Relaxed crystal structures

PrAg3Se3 (P-31m), relaxed in r2SCAN+rVV10:
{"group": "P-31m", "cell": {"a": 7.485, "c": 6.995}, "sites": [["Ag", "6k", 0.3453, 0, 0.3774], ["Pr", "2c", "1/3", "2/3", 0], ["Se", "6k", 0.3253, 0, 0.7719]]}

Pr3Ag3Sb4 (I-43d), relaxed in r2SCAN+rVV10:
{"group": "I-43d", "cell": {"a": 10.093}, "sites": [["Pr", "12a", 0.375, 0, 0.25], ["Ag", "12b", 0.875, 0, 0.25], ["Sb", "16c", 0.0832, 0.0832, 0.0832]]}

K4Ag2Se (I-42d), relaxed in r2SCAN+rVV10:
{"group": "I-42d", "cell": {"a": 9.911, "c": 9.939}, "sites": [["Se", "4b", 0, 0, 0.5], ["Ag", "8d", 0.1073, 0.25, 0.125], ["K", "16e", 0.8189, 0.068, 0.2157]]}

KAg (Pm-3m), relaxed in r2SCAN+rVV10:
{"group": "Pm-3m", "cell": {"a": 3.988}, "sites": [["K", "1a", 0, 0, 0], ["Ag", "1b", 0.5, 0.5, 0.5]]}

Ag3AuSe2 (I4132), relaxed in r2SCAN+rVV10:
{"group": "I4_132", "cell": {"a": 9.945}, "sites": [["Au", "8a", 0.125, 0.125, 0.125], ["Ag", "24f", 0.3702, 0, 0.25], ["Se", "16e", 0.2692, 0.2692, 0.2692]]}

PrAgSe2 (P21/c), relaxed in r2SCAN:
{"group": "P2_1/c", "cell": {"a": 7.068, "b": 7.681, "c": 7.446, "beta": 98.87}, "sites": [["Pr", "4e", 0.3032, 0.0446, 0.2004], ["Ag", "4e", 0.094, 0.6578, 0.0503], ["Se", "4e", 0.0987, 0.3896, 0.2959], ["Se", "4e", 0.5589, 0.2687, 0.0039]]}
